Relaxed structures from a DFT study of MeSH adsorbed on bare RuO2(110)

They can include metastable forms and reference structures, such as a clean host or a free molecule. Learned potentials proposed many of the starting structures, and made any amorphous part.

A slab (CH4O72Ru36S, net moment 3.7 μB), relaxed in rev-vdW-DF2 with the first 36 atoms held:
114
Lattice="11.316 0 0 -4.1882 10.5124 0 0 0 30.168" pbc="T T F"
O 0 0 5.028
O 8.732 1.752 5.028
O 6.148 3.503 5.028
O 3.564 5.256 5.028
O 0.981 7.008 5.028
O -1.603 8.76 5.028
O 2.38 0.729 6.264
Ru 4.365 0.876 6.264
Ru 10.023 0.876 6.264
O 6.351 1.023 6.264
O -0.203 2.481 6.264
Ru 1.782 2.628 6.264
Ru 7.439 2.628 6.264
O 3.768 2.775 6.264
O 8.528 4.234 6.264
Ru -0.802 4.38 6.264
Ru 4.856 4.38 6.264
O 1.184 4.526 6.264
O 5.944 5.985 6.264
Ru 2.273 6.132 6.264
Ru 7.93 6.132 6.264
O -1.4 6.279 6.264
O 3.361 7.737 6.264
Ru -0.312 7.884 6.264
Ru 5.346 7.884 6.264
O 7.331 8.031 6.264
O 0.777 9.489 6.264
Ru -2.895 9.636 6.264
Ru 2.762 9.636 6.264
O 4.747 9.783 6.264
O 0 0 7.499
O 8.732 1.752 7.499
O 6.148 3.503 7.499
O 3.564 5.256 7.499
O 0.981 7.008 7.499
O -1.603 8.76 7.499
O 4.366 0.877 8.16
O 1.782 2.628 8.157
O -0.8 4.381 8.158
O 7.932 6.129 8.156
O 5.344 7.883 8.16
O 2.76 9.633 8.163
Ru -0.001 0.001 9.445
O 1.982 0.139 9.428
O 6.754 1.608 9.427
Ru 3.075 1.752 9.37
O -0.605 1.892 9.429
O 4.168 3.365 9.428
Ru 0.492 3.504 9.375
Ru 6.15 3.501 9.45
O 8.13 3.643 9.428
O 1.583 5.117 9.433
Ru -2.093 5.256 9.374
O 5.544 5.395 9.43
O -1.001 6.869 9.431
Ru 6.638 7.007 9.366
O 2.958 7.15 9.435
O 7.733 8.62 9.424
Ru 4.038 8.77 9.388
O 0.378 8.899 9.434
O 5.144 10.375 9.427
Ru 1.484 10.501 9.385
Ru 8.732 1.752 9.461
Ru 3.563 5.257 9.459
Ru 0.978 7.008 9.455
Ru -1.604 8.76 9.461
O 4.369 0.868 10.589
O 1.784 2.633 10.605
O -0.803 4.377 10.602
O 7.934 6.135 10.602
O 5.347 7.885 10.584
O 2.761 9.64 10.641
O 11.308 0.003 11.375
O 8.725 1.754 11.392
O 6.156 3.492 11.381
O 3.578 5.239 11.4
O 0.97 7.007 11.393
O -1.623 8.771 11.402
Ru 4.361 0.868 12.462
Ru 1.78 2.633 12.485
Ru -0.805 4.376 12.476
Ru 7.934 6.131 12.483
Ru 5.336 7.878 12.456
O 2.389 0.756 12.628
O 6.314 1.004 12.631
O -0.186 2.5 12.63
O 3.757 2.742 12.633
O 8.542 4.257 12.633
O 1.163 4.517 12.626
O 5.966 6.006 12.62
O -1.407 6.256 12.622
O 3.371 7.734 12.574
O 7.304 8.006 12.627
O 0.77 9.509 12.628
Ru 2.765 9.628 12.641
O 4.753 9.749 12.606
Ru 10.04 0.853 12.69
Ru 7.422 2.624 12.698
Ru 4.879 4.363 12.699
Ru 2.281 6.125 12.66
Ru -0.33 7.895 12.668
Ru -2.935 9.655 12.703
O 8.73 1.737 13.737
O 3.572 5.246 13.742
O -1.637 8.752 13.736
O 6.162 3.522 13.844
O -0.002 0.006 13.879
O 0.969 6.997 14.01
H 1.413 7.66 14.596
H 4.476 7.792 14.821
S 2.783 9.539 14.948
H 5.198 9.422 15.182
C 4.356 8.744 15.382
H 4.336 8.488 16.449

A slab (CH4O72Ru36S, net moment 7.4 μB), relaxed in vdW-DF2 with the first 36 atoms held:
114
Lattice="11.6063 0 0 -4.2956 10.7821 0 0 0 30.942" pbc="T T F"
O 0 0 5.157
O 8.956 1.797 5.157
O 6.306 3.593 5.157
O 3.655 5.391 5.157
O 1.006 7.188 5.157
O -1.644 8.985 5.157
O 2.441 0.748 6.425
Ru 4.477 0.898 6.425
Ru 10.28 0.898 6.425
O 6.514 1.049 6.425
O -0.208 2.545 6.425
Ru 1.828 2.695 6.425
Ru 7.63 2.695 6.425
O 3.865 2.846 6.425
O 8.747 4.342 6.425
Ru -0.822 4.493 6.425
Ru 4.981 4.493 6.425
O 1.214 4.642 6.425
O 6.097 6.139 6.425
Ru 2.331 6.29 6.425
Ru 8.134 6.29 6.425
O -1.436 6.44 6.425
O 3.447 7.936 6.425
Ru -0.32 8.086 6.425
Ru 5.483 8.086 6.425
O 7.519 8.237 6.425
O 0.797 9.732 6.425
Ru -2.969 9.883 6.425
Ru 2.833 9.883 6.425
O 4.869 10.034 6.425
O 0 0 7.691
O 8.956 1.797 7.691
O 6.306 3.593 7.691
O 3.655 5.391 7.691
O 1.006 7.188 7.691
O -1.644 8.985 7.691
O 4.478 0.898 8.37
O 1.829 2.698 8.367
O -0.82 4.495 8.368
O 8.136 6.29 8.366
O 5.481 8.085 8.369
O 2.832 9.882 8.375
Ru 3.155 1.797 9.613
Ru 0.505 3.595 9.621
Ru -2.146 5.393 9.62
Ru 6.808 7.189 9.609
Ru 4.139 8.998 9.637
Ru 1.525 10.768 9.636
Ru -0.001 0.002 9.696
O 2.033 0.148 9.667
O 6.926 1.647 9.673
Ru 8.957 1.798 9.699
O -0.616 1.945 9.671
O 4.275 3.447 9.669
Ru 6.308 3.593 9.697
O 8.341 3.741 9.67
O 1.624 5.246 9.68
Ru 3.658 5.392 9.698
O 5.691 5.537 9.668
O -1.027 7.044 9.68
Ru 1.006 7.189 9.711
O 3.035 7.338 9.681
O 7.927 8.841 9.667
Ru -1.646 8.988 9.698
O 0.392 9.129 9.68
O 5.273 10.639 9.673
O 4.482 0.89 10.872
O 1.83 2.698 10.888
O -0.821 4.493 10.884
O 8.136 6.293 10.885
O 5.479 8.089 10.865
O 2.832 9.883 10.929
O -0.003 0.006 11.673
O 8.956 1.799 11.675
O 6.313 3.591 11.673
O 3.681 5.38 11.681
O 1.003 7.19 11.698
O -1.665 9.008 11.68
Ru 4.477 0.896 12.784
Ru 1.829 2.703 12.811
Ru -0.818 4.498 12.8
Ru 8.141 6.292 12.808
Ru 5.483 8.084 12.775
O 1.207 4.638 12.95
O -1.439 6.43 12.946
O 3.469 7.929 12.944
O 2.461 0.78 12.978
Ru 10.28 0.896 13.021
O 6.476 1.038 12.961
O -0.19 2.576 12.973
Ru 7.627 2.69 13.024
O 3.853 2.817 12.971
O 8.769 4.371 12.974
Ru 5 4.484 13.045
O 6.121 6.169 12.968
Ru 2.363 6.27 12.983
Ru -0.353 8.112 12.984
O 7.498 8.213 12.966
O 0.78 9.752 12.963
Ru -2.989 9.899 13.046
Ru 2.835 9.875 12.997
O 4.876 9.998 12.961
O 8.952 1.789 14.13
O 3.677 5.366 14.132
O -1.688 8.984 14.126
O 0.002 0.008 14.178
O 6.316 3.61 14.17
O 0.977 7.154 14.334
H 1.362 7.751 15.006
S 2.793 9.882 15.344
H 4.446 8.083 15.488
H 5.207 9.702 15.652
C 4.35 9.084 15.921
H 4.29 8.99 17.004

A slab (CH4O72Ru36S, net moment 6.3 μB), relaxed in RPBE with the first 36 atoms held:
114
Lattice="11.4398 0 0 -4.234 10.6274 0 0 0 30.498" pbc="T T F"
O 0 0 5.083
O 8.827 1.771 5.083
O 6.216 3.542 5.083
O 3.603 5.314 5.083
O 0.991 7.085 5.083
O -1.621 8.856 5.083
O 2.406 0.737 6.332
Ru 4.413 0.885 6.332
Ru 10.133 0.885 6.332
O 6.421 1.034 6.332
O -0.205 2.508 6.332
Ru 1.801 2.656 6.332
Ru 7.521 2.656 6.332
O 3.809 2.805 6.332
O 8.622 4.28 6.332
Ru -0.81 4.428 6.332
Ru 4.909 4.428 6.332
O 1.196 4.576 6.332
O 6.009 6.051 6.332
Ru 2.297 6.199 6.332
Ru 8.017 6.199 6.332
O -1.415 6.348 6.332
O 3.398 7.822 6.332
Ru -0.315 7.97 6.332
Ru 5.404 7.97 6.332
O 7.411 8.119 6.332
O 0.786 9.593 6.332
Ru -2.927 9.741 6.332
Ru 2.793 9.741 6.332
O 4.799 9.889 6.332
O 0 0 7.581
O 8.827 1.771 7.581
O 6.216 3.542 7.581
O 3.603 5.314 7.581
O 0.991 7.085 7.581
O -1.621 8.856 7.581
O 4.416 0.884 8.249
O 1.802 2.657 8.245
O -0.809 4.429 8.246
O 8.017 6.199 8.244
O 5.402 7.971 8.248
O 2.791 9.74 8.254
O 2.002 0.14 9.534
O 6.829 1.627 9.539
Ru 3.11 1.77 9.472
O -0.61 1.912 9.536
O 4.214 3.403 9.534
Ru 0.498 3.542 9.478
O 8.217 3.683 9.536
O 1.601 5.173 9.541
Ru -2.117 5.315 9.478
O 5.604 5.454 9.535
O -1.011 6.944 9.54
Ru 6.709 7.086 9.47
O 2.989 7.229 9.544
O 7.817 8.716 9.532
Ru 4.078 8.87 9.498
O 0.384 8.994 9.543
O 5.2 10.489 9.538
Ru 1.505 10.612 9.498
Ru -0.001 0 9.561
Ru 8.828 1.772 9.567
Ru 6.216 3.541 9.562
Ru 3.603 5.315 9.567
Ru 0.99 7.085 9.57
Ru -1.621 8.856 9.567
O 4.42 0.878 10.712
O 1.804 2.66 10.727
O -0.811 4.426 10.721
O 8.019 6.202 10.725
O 5.398 7.976 10.708
O 2.795 9.742 10.775
O 11.437 -0.001 11.515
O 8.827 1.769 11.519
O 6.216 3.539 11.514
O 3.62 5.303 11.529
O 0.989 7.085 11.528
O -1.64 8.871 11.527
Ru 4.414 0.88 12.595
Ru 1.801 2.664 12.621
Ru -0.81 4.429 12.607
Ru 8.024 6.2 12.618
Ru 5.402 7.969 12.59
O 2.427 0.772 12.79
Ru 10.136 0.879 12.846
O 6.383 1.018 12.786
O -0.185 2.539 12.785
Ru 7.513 2.651 12.844
O 3.795 2.77 12.789
O 8.643 4.308 12.786
O 1.178 4.566 12.773
O 6.034 6.083 12.785
Ru 2.313 6.189 12.816
O -1.42 6.325 12.77
O 3.422 7.821 12.776
Ru -0.334 7.984 12.815
O 7.386 8.091 12.786
O 0.772 9.616 12.781
Ru 2.793 9.731 12.837
O 4.803 9.849 12.807
Ru 4.925 4.419 12.859
Ru -2.944 9.755 12.859
O 8.827 1.77 13.922
O 3.606 5.288 13.913
O -1.654 8.844 13.906
O 0.014 0.014 13.984
O 6.224 3.563 13.974
O 0.966 7.061 14.182
H 1.399 7.738 14.751
S 2.655 9.723 15.155
H 4.298 7.951 15.536
H 5.041 9.592 15.636
C 4.159 8.986 15.879
H 4.019 8.975 16.968
